Relaxed surfaces of TiAl7 (P4/nmm)

Miller indices refer to the conventional cell with roughly a = 3.9 Å, c = 16.5 Å. A slab's termination, or an adsorbate's site, needn't be the most stable one. Unless it was free, the lattice is the bulk crystal's, which may come from another functional.

A (001) slab (14 Al and 2 Ti atoms), relaxed in r2SCAN with the first 8 atoms held:
16
Lattice="3.9038 0 0 0 3.9038 0 0 0 29.2384" pbc="T T F"
Al 0 0 11.488
Al 1.952 1.952 11.488
Ti 1.952 0 13.502
Al 0 1.952 13.562
Al 0 0 15.632
Al 1.952 1.952 15.632
Al 1.952 0 17.703
Ti 0 1.952 17.763
Al 0 0 7.318
Al 1.952 1.952 7.318
Al 1.952 0 9.379
Al 0 1.952 9.423
Al 0 0 19.788
Al 1.952 1.952 19.788
Al 1.952 0 21.904
Al 0 1.952 21.886

A (114) slab (70 Al and 10 Ti atoms), relaxed in r2SCAN:
80
Lattice="5.5208 0 0 0 19.9073 0 0 0 23.9539" pbc="T T F"
Al 2.765 5.416 7.205
Al 5.516 5.416 7.205
Al 4.141 8.058 7.216
Al 0.013 10.491 7.233
Al 2.747 10.491 7.233
Al 4.141 2.837 7.296
Al 1.38 2.926 7.305
Al 1.38 7.943 7.284
Al 4.141 12.977 7.271
Al 4.141 17.798 7.308
Al 0.038 0.397 7.372
Al 2.722 0.397 7.372
Ti 1.38 12.831 7.482
Al 0.04 15.381 7.484
Al 2.721 15.381 7.484
Ti 1.38 17.856 7.603
Al 1.38 6.316 9.537
Al 4.141 6.362 9.527
Al 2.766 3.835 9.581
Al 5.515 3.835 9.581
Al 0.012 8.857 9.575
Al 2.748 8.857 9.575
Ti 4.141 11.282 9.633
Al 4.141 1.329 9.705
Al 1.38 1.368 9.678
Al 1.38 11.308 9.661
Al 0 13.8 9.727
Al 2.761 13.8 9.727
Al 1.38 16.254 9.794
Ti 4.141 16.343 9.84
Al 2.775 18.775 9.755
Al 5.506 18.775 9.755
Al 0.001 7.268 11.847
Al 2.76 7.268 11.847
Al 1.38 4.79 11.887
Al 4.141 4.765 11.86
Ti 1.38 9.717 11.854
Al 4.141 9.779 11.914
Al 0.006 2.298 11.977
Al 2.754 2.298 11.977
Al 0.006 12.252 11.977
Al 2.754 12.252 11.977
Al 4.141 14.725 12.04
Ti 1.38 14.787 12.1
Al 0.001 17.236 12.107
Al 2.76 17.236 12.107
Al 1.38 19.714 12.067
Al 4.141 19.738 12.094
Ti 4.141 8.161 14.114
Al 4.141 3.267 14.249
Al 2.775 5.729 14.199
Al 5.506 5.729 14.199
Al 1.38 8.249 14.16
Al 0 10.704 14.227
Al 2.761 10.704 14.227
Al 1.38 3.229 14.275
Al 1.38 13.196 14.293
Ti 4.141 13.222 14.321
Al 2.766 0.761 14.373
Al 5.515 0.761 14.373
Al 0.012 15.647 14.379
Al 2.748 15.647 14.379
Al 4.141 18.142 14.426
Al 1.38 18.188 14.417
Ti 1.38 6.648 16.351
Al 0.04 9.123 16.47
Al 2.721 9.123 16.47
Ti 1.38 11.673 16.472
Al 1.38 1.671 16.649
Al 0.038 4.2 16.581
Al 2.722 4.2 16.581
Al 4.141 6.706 16.646
Al 4.141 1.76 16.658
Al 4.141 11.527 16.683
Al 0.013 14.012 16.721
Al 2.747 14.012 16.721
Al 4.141 16.445 16.738
Al 1.38 16.561 16.669
Al 2.765 19.088 16.748
Al 5.516 19.088 16.748

A (113) slab (70 Al and 10 Ti atoms), relaxed in r2SCAN with the first 29 atoms held:
80
Lattice="5.5208 0 0 2.7604 18.5192 0 0 0 26.7447" pbc="T T F"
Ti 4.141 12.293 11.335
Al 6.901 12.347 11.362
Al 2.76 9.875 11.669
Al 5.521 9.875 11.669
Al 1.38 7.369 11.96
Al 4.141 7.425 11.988
Al 2.76 4.939 12.288
Al 5.521 4.939 12.288
Al 1.38 2.51 12.617
Al 4.141 2.454 12.589
Al 2.76 0.004 12.907
Al 5.521 0.004 12.907
Al 4.141 16.051 13.214
Ti 6.901 16.104 13.241
Al 2.76 13.582 13.523
Al 5.521 13.582 13.523
Al 4.141 11.113 13.831
Ti 6.901 11.059 13.805
Al 2.76 8.64 14.138
Al 5.521 8.64 14.138
Al 4.141 6.134 14.429
Al 1.38 6.19 14.457
Al 2.76 3.705 14.757
Al 5.521 3.705 14.757
Al 1.38 1.219 15.058
Al 4.141 1.276 15.086
Al 2.76 17.289 15.376
Al 5.521 17.289 15.376
Al 6.901 14.816 15.683
Al 2.763 7.243 7.337
Al 5.526 7.245 7.336
Al 1.384 4.804 7.613
Al 4.144 4.838 7.633
Al 2.791 2.411 7.936
Al 5.497 2.411 7.936
Al 4.143 18.421 8.121
Ti 4.144 0.006 8.411
Al 2.723 16.049 8.606
Al 5.561 16.046 8.607
Al 4.14 13.632 8.749
Ti 6.901 13.513 8.978
Al 2.755 11.166 9.103
Al 5.527 11.166 9.102
Al 4.142 8.774 9.322
Al 1.381 8.694 9.422
Al 2.764 6.175 9.813
Al 5.518 6.176 9.811
Al 1.383 3.679 10.119
Al 4.142 3.723 10.141
Al 2.749 1.214 10.429
Al 5.538 1.214 10.429
Al 6.902 17.235 10.771
Ti 4.142 17.326 10.797
Al 2.763 14.796 11.057
Al 5.519 14.797 11.058
Ti 4.141 14.87 15.684
Al 2.765 12.376 15.981
Al 5.515 12.377 15.982
Ti 4.139 9.855 16.233
Al 6.9 9.934 16.274
Al 2.777 7.445 16.621
Al 5.502 7.444 16.621
Al 1.38 4.909 16.888
Al 4.14 4.953 16.895
Al 2.752 2.37 17.37
Al 5.526 2.372 17.371
Al 6.9 18.45 17.542
Al 4.14 18.372 17.623
Al 2.752 15.986 17.948
Al 5.529 15.986 17.948
Ti 6.901 13.648 18.066
Al 4.14 13.537 18.287
Al 2.722 11.124 18.426
Al 5.557 11.122 18.427
Ti 1.379 8.662 18.636
Al 4.14 8.758 18.911
Al 2.728 6.264 19.081
Al 5.55 6.264 19.082
Al 1.378 3.816 19.357
Al 4.139 3.885 19.377
